Relaxed structures: I-42d AgInSe2(101) on I4/mmm XeF2(101)

2 cells of AgInSe2(101) on 5 of XeF2(101), with [1-1-1] along [1-3-1]; the film is strained by +2.3% and +0.6% in the plane and −1.7% along its normal. The learned potential PET-MAD placed the film on the substrate, for up to three pairs of terminations. DFT then relaxed up to 6 Å on each side of the interface, with the rest of the substrate held and the rest of the film rigid, and the same atoms of each slab alone.

The interface (20 Ag, 60 F, 20 In, 40 Se and 30 Xe atoms), relaxed in r2SCAN+rVV10:
170
Lattice="6.169 4.0714 0 -8.2253 8.1428 0 0 0 60.48" pbc="T T F"
F -2.081 3.409 6.582
F 2.031 3.409 6.582
F -4.138 7.48 6.582
F -0.025 7.48 6.582
F -2.081 11.552 6.582
Xe 2.036 1.685 7.639
Xe -4.133 5.757 7.639
Xe -0.021 5.757 7.639
Xe 4.092 5.757 7.639
Xe -2.077 9.828 7.639
F -0.015 4.013 8.68
F 4.098 4.013 8.68
F -6.184 8.084 8.68
F -2.071 8.084 8.68
F 2.041 8.084 8.68
F -0.006 1.534 10.196
F -2.062 5.605 10.196
F 2.05 5.605 10.196
F -4.119 9.677 10.196
F -0.006 9.677 10.196
Xe -2.061 3.882 11.268
Xe 2.052 3.882 11.268
Xe -4.117 7.954 11.268
Xe -0.005 7.954 11.268
Xe -2.061 12.025 11.268
F -2.056 2.16 12.332
F 2.056 2.16 12.332
F -4.113 6.231 12.332
F 0 6.231 12.332
F -2.056 10.303 12.332
F 0 3.657 13.839
F 4.113 3.657 13.839
F -6.169 7.728 13.839
F -2.056 7.728 13.839
F 2.056 7.728 13.839
Xe 0 1.911 14.86
Xe -2.056 5.983 14.86
Xe 2.056 5.983 14.86
Xe -4.113 10.054 14.86
Xe 0 10.054 14.86
F 0 0.166 15.882
F -2.056 4.237 15.882
F 2.056 4.237 15.882
F -4.113 8.309 15.882
F 0 8.309 15.882
F 2.056 1.663 17.388
F -4.113 5.734 17.388
F 0 5.734 17.388
F 4.113 5.734 17.388
F -2.056 9.806 17.388
Xe 0 3.989 18.41
Xe 4.113 3.989 18.41
Xe -6.169 8.06 18.41
Xe -2.056 8.06 18.41
Xe 2.056 8.06 18.41
F 0 2.243 19.431
F -6.169 6.314 19.431
F -2.056 6.314 19.431
F 2.056 6.314 19.431
F -4.113 10.386 19.431
F -2.056 3.74 20.938
F 2.056 3.74 20.938
F -4.113 7.811 20.938
F 0 7.811 20.938
F -2.056 11.883 20.938
Xe 2.058 2.026 21.993
Xe -4.118 6.093 21.978
Xe 0.001 6.085 21.98
Xe 4.099 6.091 21.989
Xe -2.052 10.157 21.973
F -0.022 4.344 22.987
F -4.101 4.37 23.026
F -2.059 8.427 22.998
F -6.15 8.455 23.05
F 4.072 4.389 23.062
F -0.001 9.879 24.38
F -0.022 1.885 24.51
F -4.056 10.081 24.537
F 1.774 5.757 24.658
F -1.798 6.034 24.657
Xe -2.04 4.215 25.499
Xe -3.972 8.332 25.543
Xe 0.005 0.174 25.6
Xe 2.013 4.092 25.744
Xe 0.238 8.429 25.785
F -2.35 2.394 26.275
F -3.927 6.599 26.546
F -1.984 10.708 26.717
F 2.27 2.33 26.798
F 0.711 6.961 27.32
Se -0.41 2.742 28.482
Se -1.749 8.481 28.728
Se 3.871 3.721 29.334
In 1.847 2.174 29.415
Se -3.589 5.367 29.41
In 0.598 7.813 29.421
In -2.272 10.537 30.164
In -1.435 4.222 30.307
Se -6.471 8.112 30.785
Se 0.463 5.892 31.096
Ag 2.884 4.801 31.502
Ag -4.151 6.837 31.529
Se -2.722 8.952 32.239
Se -1.675 2.647 32.361
Ag 0.641 1.331 32.78
Ag -0.567 7.582 32.886
Se 2.329 3.276 33.602
Se -4.869 5.312 33.602
In -2.633 4.122 34.264
In -3.661 10.229 34.264
Se -0.828 5.887 34.921
Se -1.857 11.994 34.921
In 1.425 4.725 35.568
In -5.772 6.761 35.568
Se 3.176 6.542 36.246
Se -4.022 8.577 36.246
Ag -0.705 1.305 36.894
Ag -1.734 7.412 36.894
Se 1.072 3.134 37.599
Se 0.044 9.242 37.599
Ag -3.864 3.968 38.258
Ag -4.892 10.075 38.258
Se 5.176 3.71 38.947
Se -2.021 5.745 38.947
In 0.214 4.555 39.61
In -0.814 10.662 39.61
Se 2.019 6.321 40.267
Se -5.178 8.356 40.267
In 4.272 5.159 40.913
In -2.925 7.195 40.913
Se -0.146 2.904 41.592
Se -1.174 9.011 41.592
Ag 2.142 1.739 42.239
Ag 1.114 7.846 42.239
Se 3.919 3.568 42.945
Se -3.278 5.604 42.945
Ag -1.017 4.401 43.604
Ag -2.045 10.509 43.604
Se 0.826 6.179 44.293
Se -6.371 8.215 44.293
In 3.061 4.989 44.955
In -4.136 7.024 44.955
Se -1.303 2.683 45.612
Se -2.331 8.79 45.612
In 0.95 1.521 46.259
In -0.078 7.628 46.259
Se 2.701 3.338 46.937
Se -4.496 5.373 46.937
Ag -2.208 4.208 47.585
Ag -3.236 10.315 47.585
Se -0.431 6.037 48.29
Se -7.628 8.073 48.29
Ag 1.83 4.835 48.949
Ag -5.367 6.871 48.949
Se -2.533 2.554 49.63
Se -3.561 8.661 49.63
In -0.342 1.309 50.288
In -1.371 7.416 50.288
Se 1.521 3.04 50.893
Se 0.493 9.147 50.893
In -3.449 3.893 51.698
In -4.477 10 51.698
Se -1.553 5.677 52.237
Se -2.581 11.784 52.237
Ag 1.144 5.003 52.49
Ag -6.053 7.039 52.49
Ag 3.984 5.217 53.22
Ag -3.213 7.253 53.22
Se 2.229 6.816 53.931
Se -4.968 8.852 53.931

The strained slab of I-42d AgInSe2(101) alone (20 Ag, 20 In and 40 Se atoms), relaxed in r2SCAN+rVV10:
80
Lattice="6.169 4.0714 0 -8.2253 8.1428 0 0 0 40.32" pbc="T T F"
Se -0.401 2.812 7.393
Se -1.43 8.919 7.393
Se 3.703 3.551 8.319
Se -3.495 5.586 8.319
In 1.633 2.098 8.672
In 0.604 8.204 8.673
In -1.379 4.358 9.183
In -2.407 10.466 9.182
Se 0.523 6.031 10.011
Se -6.673 8.067 10.011
Ag 2.907 4.816 10.463
Ag -4.288 6.852 10.463
Se -2.782 8.896 11.25
Se -1.754 2.788 11.251
Ag 0.478 1.512 11.851
Ag -0.55 7.62 11.851
Se 2.312 3.327 12.593
Se -4.885 5.363 12.593
In -2.649 4.172 13.256
In -3.677 10.28 13.256
Se -0.845 5.938 13.912
Se -8.042 7.973 13.912
In 1.408 4.776 14.559
In -5.789 6.812 14.559
Se 3.159 6.593 15.237
Se -4.038 8.628 15.237
Ag -0.722 1.356 15.885
Ag -1.75 7.463 15.885
Se 1.056 3.185 16.591
Se 0.028 9.292 16.591
Ag -3.88 4.019 17.25
Ag -4.909 10.126 17.25
Se 5.16 3.761 17.938
Se -2.038 5.796 17.938
In 0.198 4.606 18.601
In -0.83 10.713 18.601
Se 2.003 6.372 19.258
Se -5.195 8.407 19.258
In 4.256 5.21 19.905
In -2.941 7.246 19.905
Se -0.162 2.955 20.583
Se -1.191 9.062 20.583
Ag 2.126 1.79 21.231
Ag 1.097 7.897 21.231
Se 3.903 3.619 21.936
Se -3.294 5.655 21.936
Ag -1.033 4.452 22.595
Ag -2.061 10.559 22.595
Se 0.81 6.23 23.284
Se -6.388 8.266 23.284
In 3.045 5.04 23.947
In -4.152 7.075 23.947
Se -1.319 2.734 24.603
Se -2.347 8.841 24.603
In 0.934 1.572 25.25
In -0.094 7.679 25.25
Se 2.685 3.388 25.928
Se -4.512 5.424 25.928
Ag -2.224 4.259 26.576
Ag -3.252 10.366 26.576
Se -0.447 6.088 27.281
Se -7.644 8.124 27.281
Ag 1.814 4.886 27.94
Ag -5.383 6.922 27.94
Se -2.549 2.605 28.621
Se -3.577 8.712 28.621
In -0.358 1.36 29.279
In -1.387 7.467 29.279
Se 1.505 3.091 29.884
Se 0.477 9.198 29.884
In -3.465 3.944 30.69
In -4.493 10.051 30.69
Se -1.569 5.728 31.229
Se -2.597 11.835 31.229
Ag 1.128 5.054 31.481
Ag -6.069 7.09 31.481
Ag 3.968 5.268 32.211
Ag -3.229 7.303 32.211
Se 2.213 6.867 32.923
Se -4.984 8.903 32.923

The interface (20 Ag, 60 F, 20 In, 40 Se and 30 Xe atoms), relaxed in r2SCAN+rVV10:
170
Lattice="6.169 4.0714 0 -8.2253 8.1428 0 0 0 61.44" pbc="T T F"
F -2.081 3.409 6.96
F 2.031 3.409 6.96
F -4.138 7.48 6.96
F -0.025 7.48 6.96
F -2.081 11.552 6.96
Xe 2.036 1.685 8.017
Xe -4.133 5.757 8.017
Xe -0.021 5.757 8.017
Xe 4.092 5.757 8.017
Xe -2.077 9.828 8.017
F -0.015 4.013 9.059
F 4.098 4.013 9.059
F -6.184 8.084 9.059
F -2.071 8.084 9.059
F 2.041 8.084 9.059
F -0.006 1.534 10.575
F -2.062 5.605 10.575
F 2.05 5.605 10.575
F -4.119 9.677 10.575
F -0.006 9.677 10.575
Xe -2.061 3.882 11.647
Xe 2.052 3.882 11.647
Xe -4.117 7.954 11.647
Xe -0.005 7.954 11.647
Xe -2.061 12.025 11.647
F -2.056 2.16 12.711
F 2.056 2.16 12.711
F -4.113 6.231 12.711
F 0 6.231 12.711
F -2.056 10.303 12.711
F 0 3.657 14.217
F 4.113 3.657 14.217
F -6.169 7.728 14.217
F -2.056 7.728 14.217
F 2.056 7.728 14.217
Xe 0 1.911 15.239
Xe -2.056 5.983 15.239
Xe 2.056 5.983 15.239
Xe -4.113 10.054 15.239
Xe 0 10.054 15.239
F 0 0.166 16.26
F -2.056 4.237 16.26
F 2.056 4.237 16.26
F -4.113 8.309 16.26
F 0 8.309 16.26
F 2.056 1.663 17.767
F -4.113 5.734 17.767
F 0 5.734 17.767
F 4.113 5.734 17.767
F -2.056 9.806 17.767
Xe 0 3.989 18.788
Xe 4.113 3.989 18.788
Xe -6.169 8.06 18.788
Xe -2.056 8.06 18.788
Xe 2.056 8.06 18.788
F 0 2.243 19.81
F -6.169 6.314 19.81
F -2.056 6.314 19.81
F 2.056 6.314 19.81
F -4.113 10.386 19.81
F -2.056 3.74 21.316
F 2.056 3.74 21.316
F -4.113 7.811 21.316
F 0 7.811 21.316
F -2.056 11.883 21.316
Xe 2.072 2.032 22.38
Xe -4.131 6.097 22.361
Xe -0.003 6.085 22.351
Xe 4.112 6.094 22.364
Xe -2.06 10.173 22.384
F -4.132 4.37 23.406
F -0.036 4.359 23.392
F 4.114 4.375 23.413
F -6.138 8.451 23.425
F -2.064 8.458 23.442
F 0.061 1.821 24.881
F 1.974 5.82 24.867
F -2.022 6.066 24.952
F -4.104 9.974 25.034
F 0.027 9.98 24.974
Xe -2.107 4.267 25.87
Xe 0.012 0.112 25.954
Xe 0.055 8.225 25.968
Xe 2.11 4.192 26.053
Xe -4.144 8.256 26.106
F -2.255 2.489 26.769
F 0.117 6.472 26.956
F -4.245 6.51 27.148
F -2.107 10.671 27.107
F 2.273 2.568 27.238
Se -0.683 1.641 29.107
Se -1.798 7.861 29.051
Ag 4.285 3.579 29.505
Ag -3.028 5.737 29.456
Ag -0.246 6.312 30.329
Ag -7.399 8.296 30.483
Se 2.132 7.8 30.564
Se -5.087 9.818 30.644
In -1.719 2.603 31.219
In -2.767 8.715 31.244
Se 0.046 4.405 31.992
Se -0.965 10.435 32.082
In 2.333 3.26 32.57
In -4.818 5.251 32.555
Se 4.023 5.111 33.267
Se -3.173 7.129 33.273
Ag -0.906 5.974 33.904
Ag -1.934 12.081 33.904
Se 1.9 1.696 34.61
Se 0.871 7.803 34.61
Ag 3.132 6.601 35.269
Ag -4.065 8.636 35.269
Se -1.194 4.307 35.958
Se -2.222 10.414 35.958
In 1.042 3.117 36.62
In 0.014 9.224 36.62
Se 2.846 4.882 37.277
Se -4.351 6.918 37.277
In 5.099 3.721 37.924
In -2.098 5.756 37.924
Se 0.681 1.466 38.602
Se -0.347 7.573 38.602
Ag 1.941 6.408 39.25
Ag -5.256 8.443 39.25
Se -2.45 4.165 39.955
Se -3.479 10.272 39.955
Ag -0.189 2.963 40.614
Ag -1.218 9.07 40.614
Se 1.653 4.741 41.303
Se -5.544 6.776 41.303
In 3.889 3.55 41.966
In -3.308 5.586 41.966
Se -0.475 1.244 42.623
Se -1.504 7.351 42.623
In 0.75 6.19 43.269
In -6.448 8.226 43.269
Se -3.669 3.935 43.947
Se -4.697 10.042 43.947
Ag -1.38 2.77 44.595
Ag -2.409 8.877 44.595
Se 0.397 4.599 45.301
Se -0.631 10.706 45.301
Ag 2.658 3.397 45.959
Ag -4.539 5.432 45.959
Se 4.501 5.174 46.648
Se -2.696 7.21 46.648
In -0.461 6.02 47.311
In -7.658 8.056 47.311
Se 2.372 1.678 47.968
Se 1.344 7.785 47.968
In -2.572 2.552 48.615
In -3.6 8.659 48.615
Se -0.821 4.369 49.293
Se -1.849 10.476 49.293
Ag 1.457 3.181 50.001
Ag 0.429 9.288 50.001
Se 3.202 5.061 50.645
Se -3.995 7.097 50.645
Ag 5.273 3.583 51.367
Ag -1.924 5.619 51.367
Se 1.044 1.339 51.874
Se 0.016 7.446 51.874
In 2.352 6.456 52.707
In -4.845 8.491 52.707
In 0.252 3.375 53.197
In -0.777 9.483 53.197
Se -2.151 4.177 53.559
Se -3.179 10.284 53.559
Se 1.961 4.669 54.501
Se -5.237 6.705 54.501

The strained slab of I-42d AgInSe2(101) alone (20 Ag, 20 In and 40 Se atoms), relaxed in r2SCAN+rVV10:
80
Lattice="6.169 4.0714 0 -8.2253 8.1428 0 0 0 40.32" pbc="T T F"
Se -0.843 1.675 7.399
Se -1.872 7.782 7.399
Ag 4.17 3.667 8.055
Ag -3.027 5.702 8.055
Ag -0.287 6.366 8.821
Ag -7.485 8.402 8.824
Se 2.075 7.787 9.092
Se -5.122 9.823 9.092
In -1.732 2.61 9.605
In -2.761 8.716 9.604
Se 0.026 4.396 10.421
Se -1.003 10.502 10.422
In 2.326 3.283 11.017
In -4.871 5.318 11.017
Se 4.024 5.137 11.685
Se -3.174 7.173 11.685
Ag -0.921 5.983 12.33
Ag -1.949 12.09 12.33
Se 1.884 1.705 13.035
Se 0.856 7.812 13.035
Ag 3.117 6.609 13.694
Ag -4.08 8.645 13.694
Se -1.209 4.316 14.383
Se -2.237 10.423 14.383
In 1.027 3.125 15.046
In -0.002 9.233 15.046
Se 2.831 4.891 15.703
Se -4.366 6.926 15.703
In 5.084 3.729 16.349
In -2.113 5.765 16.349
Se 0.666 1.474 17.028
Se -0.362 7.581 17.028
Ag 1.926 6.416 17.676
Ag -5.271 8.452 17.676
Se -2.466 4.174 18.381
Se -3.494 10.281 18.381
Ag -0.205 2.972 19.04
Ag -1.233 9.079 19.04
Se 1.638 4.749 19.729
Se -5.559 6.785 19.729
In 3.874 3.559 20.391
In -3.323 5.595 20.391
Se -0.491 1.253 21.048
Se -1.519 7.36 21.048
In 0.734 6.198 21.695
In -6.463 8.234 21.695
Se -3.684 3.943 22.373
Se -4.712 10.051 22.373
Ag -1.396 2.778 23.021
Ag -2.424 8.886 23.021
Se 0.382 4.608 23.726
Se -0.647 10.715 23.726
Ag 2.643 3.405 24.385
Ag -4.554 5.441 24.385
Se 4.485 5.183 25.074
Se -2.712 7.218 25.074
In -0.476 6.028 25.737
In -7.673 8.064 25.737
Se 2.357 1.687 26.394
Se 1.329 7.794 26.394
In -2.587 2.561 27.04
In -3.616 8.668 27.04
Se -0.837 4.377 27.718
Se -1.865 10.484 27.718
Ag 1.442 3.19 28.427
Ag 0.414 9.297 28.427
Se 3.187 5.07 29.07
Se -4.011 7.106 29.07
Ag 5.258 3.592 29.792
Ag -1.939 5.628 29.792
Se 1.029 1.348 30.3
Se 0.001 7.455 30.3
In 2.337 6.464 31.133
In -4.86 8.5 31.133
In 0.236 3.384 31.623
In -0.792 9.491 31.623
Se -2.166 4.186 31.985
Se -3.194 10.293 31.985
Se 1.945 4.678 32.927
Se -5.252 6.714 32.927
